Relaxed structures: Fm-3m RbF(100) on Pm-3m PbTiO3(100)

5 cells of RbF(100) on 5 of PbTiO3(100), with [03-1] along [012]; the film is strained by −0.5% and −0.5% in the plane and +0.5% along its normal. The learned potential PET-MAD placed the film on the substrate, for up to three pairs of terminations. DFT then relaxed up to 6 Å on each side of the interface, with the rest of the substrate held and the rest of the film rigid, and the same atoms of each slab alone.

The interface (35 F, 75 O, 25 Pb, 35 Rb and 25 Ti atoms), relaxed in r2SCAN+rVV10:
195
Lattice="3.9296 7.8592 0 -7.8592 3.9296 0 0 0 51.2" pbc="T T F"
O -2.101 1.958 6.808
Pb -7.421 3.977 6.822
Pb -3.491 3.977 6.822
Pb 0.438 3.977 6.822
O -6.03 5.888 6.808
O -2.101 5.888 6.808
O 1.829 5.888 6.808
Pb -3.491 7.907 6.822
Pb 0.438 7.907 6.822
O -2.101 9.817 6.808
O -0.039 1.934 8.729
Ti -1.837 1.986 8.682
O -6.017 3.921 8.691
O -2.087 3.921 8.691
O 1.842 3.921 8.691
Ti -5.766 5.916 8.682
O -3.969 5.864 8.729
Ti -1.837 5.916 8.682
O -0.039 5.864 8.729
Ti 2.093 5.916 8.682
O -2.087 7.851 8.691
O 1.842 7.851 8.691
O -3.969 9.793 8.729
Ti -1.837 9.846 8.682
O -0.039 9.793 8.729
O -2.051 1.951 10.704
Pb -7.649 3.962 10.737
Pb -3.72 3.962 10.737
Pb 0.21 3.962 10.737
O -5.981 5.88 10.704
O -2.051 5.88 10.704
O 1.879 5.88 10.704
Pb -3.72 7.891 10.737
Pb 0.21 7.891 10.737
O -2.051 9.81 10.704
O -3.93 1.965 12.665
Ti -1.965 1.965 12.665
O 0 1.965 12.665
O -5.894 3.93 12.665
O -1.965 3.93 12.665
O 1.965 3.93 12.665
Ti -5.894 5.894 12.665
O -3.93 5.894 12.665
Ti -1.965 5.894 12.665
O 0 5.894 12.665
Ti 1.965 5.894 12.665
O -1.965 7.859 12.665
O 1.965 7.859 12.665
O -3.93 9.824 12.665
Ti -1.965 9.824 12.665
Pb 0 0 14.63
O -1.965 1.965 14.63
Pb -3.93 3.93 14.63
Pb 0 3.93 14.63
O -5.894 5.894 14.63
O -1.965 5.894 14.63
O 1.965 5.894 14.63
Pb -3.93 7.859 14.63
Pb 0 7.859 14.63
O -1.965 9.824 14.63
O -3.93 1.965 16.595
Ti -1.965 1.965 16.595
O 0 1.965 16.595
O -5.894 3.93 16.595
O -1.965 3.93 16.595
O 1.965 3.93 16.595
Ti -5.894 5.894 16.595
O -3.93 5.894 16.595
Ti -1.965 5.894 16.595
O 0 5.894 16.595
Ti 1.965 5.894 16.595
O -1.965 7.859 16.595
O 1.965 7.859 16.595
O -3.93 9.824 16.595
Ti -1.965 9.824 16.595
Pb 0 0 18.559
O -1.965 1.965 18.559
Pb -3.93 3.93 18.559
Pb 0 3.93 18.559
O -5.894 5.894 18.559
O -1.965 5.894 18.559
O 1.965 5.894 18.559
Pb -3.93 7.859 18.559
Pb 0 7.859 18.559
O -1.965 9.824 18.559
O -5.877 3.964 20.442
Ti -2.052 1.932 20.526
O -3.903 2.015 20.519
O 0.035 1.969 20.529
O -1.92 3.957 20.529
Ti -5.945 5.82 20.466
Ti -1.987 5.817 20.535
Ti 1.889 5.794 20.464
O 0.024 5.943 20.488
O -3.893 5.957 20.531
O -5.851 7.876 20.475
O -1.955 7.912 20.546
O 2.027 7.904 20.545
Ti -2.015 9.78 20.472
O -3.904 9.896 20.473
Pb 3.77 7.863 22.322
O 2.083 5.887 22.438
O -5.866 5.851 22.504
O -1.928 5.963 22.544
Pb -3.884 7.634 22.483
O -2.013 9.994 22.476
O -1.896 2.021 22.586
Pb -3.827 3.781 22.846
Pb -0.201 3.834 22.814
Pb -0.121 7.753 22.753
Ti 1.984 5.725 24.214
Ti -5.951 5.803 24.288
Ti -2.153 9.867 24.259
O 0.124 5.944 24.403
O -1.926 8.012 24.364
O -3.871 1.995 24.478
O -3.88 5.975 24.497
O -5.835 7.83 24.504
O 2.002 7.811 24.476
Ti -2.007 1.727 24.568
O 0.061 1.993 24.553
O -1.916 4.06 24.56
Ti -2.029 5.908 24.562
O -3.942 9.853 24.594
O -5.805 3.958 24.666
F -1.73 6.366 26.423
F -2.033 1.676 26.576
Rb -4.144 7.614 26.998
Rb 1.482 6.694 27.324
Rb -0.877 10.179 27.291
Rb -7.123 5.121 27.388
Rb -1.633 4.1 27.589
F 1.066 4.034 27.737
F -3.606 10.285 27.707
F -4.396 4.874 27.753
F 1.41 6.801 30.204
F -0.814 9.796 30.173
F -7.238 5.156 30.319
Rb -1.326 7.073 30.325
Rb -3.627 10.235 30.328
Rb -2.048 1.615 30.403
Rb 1.167 3.977 30.354
F -1.662 4.335 30.383
Rb -4.464 4.789 30.363
F -3.969 7.509 30.41
F -2.055 1.598 33.142
F 1.089 3.956 33.142
Rb -1.662 4.349 33.142
F -4.412 4.742 33.142
Rb -7.163 5.135 33.142
Rb 1.482 6.706 33.142
F -1.269 7.099 33.142
Rb -4.019 7.492 33.142
Rb -0.876 9.85 33.142
F -3.626 10.243 33.142
Rb -2.055 1.598 35.95
Rb 1.089 3.956 35.95
F -1.662 4.349 35.95
Rb -4.412 4.742 35.95
F -7.163 5.135 35.95
F 1.482 6.706 35.95
Rb -1.269 7.099 35.95
F -4.019 7.492 35.95
F -0.876 9.85 35.95
Rb -3.626 10.243 35.95
F -2.055 1.598 38.757
F 1.089 3.956 38.757
Rb -1.662 4.349 38.757
F -4.412 4.742 38.757
Rb -7.163 5.135 38.757
Rb 1.482 6.706 38.757
F -1.269 7.099 38.757
Rb -4.019 7.492 38.757
Rb -0.876 9.85 38.757
F -3.626 10.243 38.757
Rb -2.047 1.606 41.56
Rb 1.097 3.963 41.56
F -1.661 4.354 41.593
Rb -4.404 4.749 41.56
F -7.162 5.14 41.593
F 1.483 6.712 41.593
Rb -1.261 7.107 41.56
F -4.019 7.497 41.593
F -0.875 9.855 41.593
Rb -3.619 10.251 41.56
F -2.058 1.598 44.321
F 1.086 3.955 44.321
F -4.415 4.741 44.321
F -1.272 7.099 44.321
F -3.629 10.243 44.321
Rb -1.663 4.35 44.377
Rb -7.165 5.136 44.377
Rb 1.481 6.707 44.377
Rb -4.021 7.493 44.377
Rb -0.877 9.851 44.377

The strained slab of Fm-3m RbF(100) alone (35 F and 35 Rb atoms), relaxed in r2SCAN+rVV10:
70
Lattice="3.9296 7.8592 0 -7.8592 3.9296 0 0 0 30.24" pbc="T T F"
F -2.05 1.586 6.748
F 1.094 3.944 6.748
Rb -1.656 4.337 6.692
F -4.408 4.73 6.748
Rb -7.157 5.123 6.692
Rb 1.488 6.695 6.692
F -1.264 7.087 6.748
Rb -4.013 7.481 6.692
Rb -0.87 9.839 6.692
F -3.622 10.231 6.748
Rb -2.048 1.586 9.512
Rb 1.096 3.944 9.512
F -1.657 4.337 9.482
Rb -4.406 4.73 9.512
F -7.159 5.123 9.482
F 1.486 6.695 9.482
Rb -1.262 7.088 9.512
F -4.015 7.481 9.482
F -0.871 9.838 9.482
Rb -3.62 10.231 9.512
F -2.047 1.585 12.314
F 1.097 3.943 12.314
Rb -1.654 4.336 12.314
F -4.405 4.729 12.314
Rb -7.155 5.122 12.314
Rb 1.49 6.694 12.314
F -1.261 7.087 12.314
Rb -4.012 7.48 12.314
Rb -0.868 9.838 12.314
F -3.619 10.23 12.314
Rb -2.047 1.585 15.121
Rb 1.097 3.943 15.121
F -1.654 4.336 15.121
Rb -4.405 4.729 15.121
F -7.155 5.122 15.121
F 1.49 6.694 15.121
Rb -1.261 7.087 15.121
F -4.012 7.48 15.121
F -0.868 9.838 15.121
Rb -3.619 10.23 15.121
F -2.047 1.585 17.929
F 1.097 3.943 17.929
Rb -1.654 4.336 17.929
F -4.405 4.729 17.929
Rb -7.155 5.122 17.929
Rb 1.49 6.694 17.929
F -1.261 7.087 17.929
Rb -4.012 7.48 17.929
Rb -0.868 9.838 17.929
F -3.619 10.23 17.929
Rb -2.039 1.593 20.731
Rb 1.105 3.951 20.731
Rb -4.397 4.737 20.731
Rb -1.253 7.095 20.731
Rb -3.611 10.238 20.731
F -1.653 4.341 20.764
F -7.155 5.127 20.764
F 1.49 6.699 20.764
F -4.011 7.485 20.764
F -0.867 9.843 20.764
F -2.05 1.585 23.493
F 1.094 3.943 23.493
Rb -1.656 4.337 23.548
F -4.408 4.729 23.493
Rb -7.157 5.123 23.548
Rb 1.488 6.695 23.548
F -1.264 7.087 23.493
Rb -4.013 7.481 23.548
Rb -0.869 9.839 23.548
F -3.622 10.23 23.493

The interface (35 F, 75 O, 25 Pb, 35 Rb and 25 Ti atoms), relaxed in r2SCAN+rVV10:
195
Lattice="3.9296 7.8592 0 -7.8592 3.9296 0 0 0 51.2" pbc="T T F"
O -3.872 2.022 6.805
O 0.057 2.022 6.805
O -5.832 3.98 6.809
O -1.902 3.98 6.809
O -3.872 5.951 6.805
O 0.057 5.951 6.805
O -5.832 7.91 6.809
O -1.902 7.91 6.809
O 2.028 7.91 6.809
O -3.872 9.881 6.805
Ti -2.044 1.895 6.949
Ti -5.974 5.824 6.949
Ti -2.044 5.824 6.949
Ti 1.885 5.824 6.949
Ti -2.044 9.754 6.949
Pb -4.052 3.829 8.641
Pb -0.123 3.828 8.641
Pb -4.052 7.758 8.641
Pb -0.123 7.758 8.641
Pb 3.807 7.758 8.641
O -1.912 2.011 8.774
O -5.841 5.941 8.774
O -1.912 5.941 8.774
O 2.018 5.941 8.774
O -1.912 9.871 8.774
Ti -2.035 1.903 10.794
O -3.887 2.012 10.772
O 0.042 2.012 10.772
O -5.838 3.965 10.774
O -1.908 3.965 10.774
Ti -5.965 5.833 10.794
Ti -2.035 5.833 10.794
Ti 1.895 5.833 10.794
O -3.887 5.941 10.772
O 0.043 5.941 10.772
O -5.838 7.894 10.774
O -1.908 7.894 10.774
O 2.021 7.894 10.774
Ti -2.035 9.762 10.794
O -3.887 9.871 10.772
Pb 0 0 12.715
O -1.965 1.965 12.715
Pb -3.93 3.93 12.715
Pb 0 3.93 12.715
O -5.894 5.894 12.715
O -1.965 5.894 12.715
O 1.965 5.894 12.715
Pb -3.93 7.859 12.715
Pb 0 7.859 12.715
O -1.965 9.824 12.715
O -3.93 1.965 14.679
Ti -1.965 1.965 14.679
O 0 1.965 14.679
O -5.894 3.93 14.679
O -1.965 3.93 14.679
O 1.965 3.93 14.679
Ti -5.894 5.894 14.679
O -3.93 5.894 14.679
Ti -1.965 5.894 14.679
O 0 5.894 14.679
Ti 1.965 5.894 14.679
O -1.965 7.859 14.679
O 1.965 7.859 14.679
O -3.93 9.824 14.679
Ti -1.965 9.824 14.679
Pb 0 0 16.644
O -1.965 1.965 16.644
Pb -3.93 3.93 16.644
Pb 0 3.93 16.644
O -5.894 5.894 16.644
O -1.965 5.894 16.644
O 1.965 5.894 16.644
Pb -3.93 7.859 16.644
Pb 0 7.859 16.644
O -1.965 9.824 16.644
O -3.93 1.965 18.609
Ti -1.965 1.965 18.609
O 0 1.965 18.609
O -5.894 3.93 18.609
O -1.965 3.93 18.609
O 1.965 3.93 18.609
Ti -5.894 5.894 18.609
O -3.93 5.894 18.609
Ti -1.965 5.894 18.609
O 0 5.894 18.609
Ti 1.965 5.894 18.609
O -1.965 7.859 18.609
O 1.965 7.859 18.609
O -3.93 9.824 18.609
Ti -1.965 9.824 18.609
Pb -0.191 4.071 20.545
Pb 3.763 7.843 20.502
Pb -4.072 7.931 20.536
Pb -0.2 7.925 20.548
O -1.905 1.919 20.576
Pb -4.039 4.102 20.561
O -1.92 5.84 20.554
O -5.804 5.869 20.58
O 2.064 5.881 20.556
O -1.907 9.782 20.583
Ti -2.056 2.011 22.501
O 0.004 5.848 22.495
O -5.711 7.864 22.504
O 0.03 1.921 22.608
O -5.804 3.941 22.61
O -1.864 3.861 22.566
O -3.867 5.776 22.583
Ti 1.807 5.924 22.61
Ti -6.019 5.966 22.552
O -1.965 7.838 22.626
O 2.103 7.833 22.555
O 0.039 9.707 22.562
Ti -2.028 9.842 22.608
O -3.863 9.852 22.595
Ti -1.981 5.971 22.733
Pb 3.667 7.806 24.27
Pb -4.245 7.956 24.349
Pb -4.279 4.253 24.37
O 2.099 5.852 24.438
O -1.938 1.873 24.518
O -1.896 5.676 24.535
O -5.752 6.008 24.468
O -1.805 9.854 24.503
Pb -0.521 3.782 24.648
Pb -0.052 8.437 24.69
F -0.055 9.057 27.21
F -0.876 3.569 27.279
Rb -0.501 6.275 27.449
Rb -2.833 9.522 27.395
Rb -1.242 0.812 27.546
Rb -5.936 7.074 27.464
Rb -3.591 3.996 27.694
F -6.336 4.355 27.662
F 2.278 5.942 27.707
F -3.234 6.742 27.66
F -1.275 0.874 30.323
Rb -0.822 3.596 30.326
F -0.471 6.322 30.3
F -5.985 7.104 30.328
Rb -0.084 9.044 30.306
F -2.779 9.479 30.32
F -3.576 3.934 30.378
Rb -6.367 4.359 30.37
Rb 2.315 5.93 30.356
Rb -3.232 6.75 30.359
Rb -1.245 0.823 33.143
F -0.852 3.573 33.143
Rb -3.603 3.966 33.143
F -6.354 4.359 33.143
F 2.291 5.931 33.143
Rb -0.459 6.324 33.143
F -3.21 6.717 33.143
Rb -5.961 7.11 33.143
F -0.066 9.075 33.143
Rb -2.817 9.468 33.143
F -1.245 0.823 35.951
Rb -0.852 3.573 35.951
F -3.603 3.966 35.951
Rb -6.354 4.359 35.951
Rb 2.291 5.931 35.951
F -0.459 6.324 35.951
Rb -3.21 6.717 35.951
F -5.961 7.11 35.951
Rb -0.066 9.075 35.951
F -2.817 9.468 35.951
Rb -1.245 0.823 38.758
F -0.852 3.573 38.758
Rb -3.603 3.966 38.758
F -6.354 4.359 38.758
F 2.291 5.931 38.758
Rb -0.459 6.324 38.758
F -3.21 6.717 38.758
Rb -5.961 7.11 38.758
F -0.066 9.075 38.758
Rb -2.817 9.468 38.758
F -1.245 0.828 41.594
Rb -0.845 3.581 41.561
F -3.602 3.972 41.594
Rb -6.346 4.367 41.561
Rb 2.299 5.939 41.561
F -0.459 6.33 41.594
Rb -3.202 6.725 41.561
F -5.96 7.115 41.594
Rb -0.058 9.083 41.561
F -2.816 9.473 41.594
F -0.855 3.573 44.322
F -6.357 4.359 44.322
F 2.289 5.931 44.322
F -3.213 6.717 44.322
F -0.069 9.075 44.322
Rb -1.247 0.824 44.378
Rb -3.604 3.968 44.378
Rb -0.461 6.325 44.378
Rb -5.962 7.111 44.378
Rb -2.818 9.469 44.378
